Relaxed surfaces of CaFeSn3 (Pm-3n)

Miller indices refer to the conventional cell with roughly a = 9.7 Å. A slab's termination, or an adsorbate's site, needn't be the most stable one. Unless it was free, the lattice is the bulk crystal's, which may come from another functional.

A (100) slab (16 Ca, 16 Fe and 48 Sn atoms), relaxed in r2SCAN with the first 40 atoms held:
80
Lattice="9.7443 0 0 0 9.7443 0 0 0 32.9495" pbc="T T F"
Sn 3.062 0 12.382
Sn 6.682 0 12.382
Sn 3.313 4.872 12.633
Sn 6.431 4.872 12.633
Fe 2.436 2.436 13.259
Fe 7.308 2.436 13.259
Ca 0 4.872 13.259
Fe 2.436 7.308 13.259
Fe 7.308 7.308 13.259
Sn 0 1.559 13.885
Sn 0 8.185 13.885
Sn 4.872 1.81 14.136
Sn 4.872 7.934 14.136
Ca 2.436 0 15.695
Ca 7.308 0 15.695
Sn 1.81 3.313 15.695
Sn 7.934 3.313 15.695
Ca 4.872 4.872 15.695
Sn 1.81 6.431 15.695
Sn 7.934 6.431 15.695
Sn 4.872 1.81 17.254
Sn 4.872 7.934 17.254
Sn 0 1.559 17.505
Sn 0 8.185 17.505
Fe 2.436 2.436 18.131
Fe 7.308 2.436 18.131
Ca 0 4.872 18.131
Fe 2.436 7.308 18.131
Fe 7.308 7.308 18.131
Sn 3.313 4.872 18.757
Sn 6.431 4.872 18.757
Sn 3.062 0 19.008
Sn 6.682 0 19.008
Ca 0 0 20.567
Ca 4.872 2.436 20.567
Sn 1.559 3.062 20.567
Sn 8.185 3.062 20.567
Sn 1.559 6.682 20.567
Sn 8.185 6.682 20.567
Ca 4.872 7.308 20.567
Sn 4.872 1.718 7.436
Sn 4.872 8.027 7.436
Sn 0.001 1.512 7.839
Sn -0.001 8.232 7.839
Ca 0 4.872 8.361
Fe 2.418 2.39 8.48
Fe 7.327 2.389 8.48
Fe 2.417 7.355 8.48
Fe 7.326 7.354 8.48
Sn 3.311 4.873 8.774
Sn 6.433 4.872 8.774
Sn 3.125 0 9.291
Sn 6.62 0 9.291
Ca 4.872 2.531 10.77
Sn 1.548 3.121 10.836
Sn 8.197 3.12 10.836
Sn 1.548 6.624 10.836
Sn 8.197 6.624 10.836
Ca 4.872 7.214 10.77
Ca 0 0 10.872
Sn 6.595 0.001 22.12
Sn 3.15 9.743 22.12
Sn 3.3 4.871 22.419
Sn 6.444 4.874 22.419
Ca 0 4.872 22.93
Fe 2.449 2.427 23.006
Fe 7.294 2.43 23.007
Fe 2.451 7.314 23.007
Fe 7.295 7.317 23.006
Sn -0.001 1.561 23.612
Sn 0.001 8.184 23.612
Sn 4.872 1.778 24.045
Sn 4.872 7.966 24.045
Ca 2.407 0 25.334
Ca 7.338 0 25.334
Ca 4.872 4.872 25.255
Sn 1.607 3.285 25.497
Sn 8.143 3.286 25.499
Sn 1.601 6.458 25.499
Sn 8.137 6.459 25.497

A (111) slab (16 Ca, 16 Fe and 48 Sn atoms, net moment 1.1 μB), relaxed in r2SCAN with the first 33 atoms held:
80
Lattice="13.7806 0 0 6.8903 11.9343 0 0 0 26.5618" pbc="T T F"
Sn 11.616 5.433 11.336
Sn 17.048 7.343 11.336
Sn 12.678 11.093 11.336
Ca 8.613 0.995 11.874
Ca 3.445 3.978 11.874
Fe 6.89 3.978 11.874
Fe 13.781 3.978 11.874
Ca 8.613 6.962 11.874
Fe 10.335 9.945 11.874
Fe 17.226 9.945 11.874
Sn 3.268 0.613 12.413
Sn 11.616 2.523 12.413
Sn 5.788 8.798 12.413
Sn 14.843 6.07 13.136
Sn 11.616 7.979 13.136
Sn 14.883 9.82 13.136
Ca 0 0 13.281
Sn 5.788 2.115 13.426
Sn 9.055 3.955 13.426
Sn 5.828 5.865 13.426
Sn 14.883 3.137 14.148
Sn 9.055 9.411 14.148
Sn 17.403 11.321 14.148
Fe 3.445 1.989 14.687
Fe 10.335 1.989 14.687
Ca 12.058 4.973 14.687
Fe 6.89 7.956 14.687
Fe 13.781 7.956 14.687
Ca 17.226 7.956 14.687
Ca 12.058 10.94 14.687
Sn 7.993 0.842 15.226
Sn 3.623 4.592 15.226
Sn 9.055 6.501 15.226
Sn 14.687 1.93 7.484
Sn 8.108 10.185 7.484
Sn 18.547 11.754 7.484
Sn 9.216 1.374 8.51
Sn 3.472 3.266 8.51
Sn 7.983 7.294 8.51
Fe 0 0 9.091
Ca 3.439 0.11 9.067
Ca 11.966 2.923 9.067
Ca 5.266 8.901 9.067
Fe 7.133 0.034 9.321
Fe 3.353 5.74 9.321
Fe 10.185 6.161 9.321
Sn 14.626 4.816 9.399
Sn 10.639 8.794 9.399
Sn 16.077 10.258 9.399
Sn 5.854 2.197 10.196
Sn 8.951 3.971 10.196
Sn 5.866 5.766 10.196
Ca 13.781 7.956 10.308
Sn 11.512 0.003 10.538
Sn 1.137 1.963 10.538
Sn 8.022 9.968 10.538
Sn 2.15 0.043 15.904
Sn 12.668 1.841 15.904
Sn 5.853 10.051 15.904
Ca 6.89 3.978 16.225
Sn 14.714 6.013 16.288
Sn 11.631 8.12 16.288
Sn 14.997 9.736 16.288
Sn 4.572 1.461 17.147
Sn 10.229 3.229 17.147
Sn 5.87 7.244 17.147
Fe 10.611 5.878 17.236
Fe 17.165 6.25 17.236
Fe 13.566 11.74 17.236
Fe 0 0 17.492
Ca 15.43 2.99 17.497
Ca 8.656 9.011 17.497
Ca 17.257 11.867 17.497
Sn 12.781 4.871 18.347
Sn 16.952 8.633 18.347
Sn 11.608 10.365 18.347
Ca 13.781 7.956 18.78
Sn 2.264 0.098 18.968
Sn 12.564 1.912 18.968
Sn 5.843 9.925 18.968
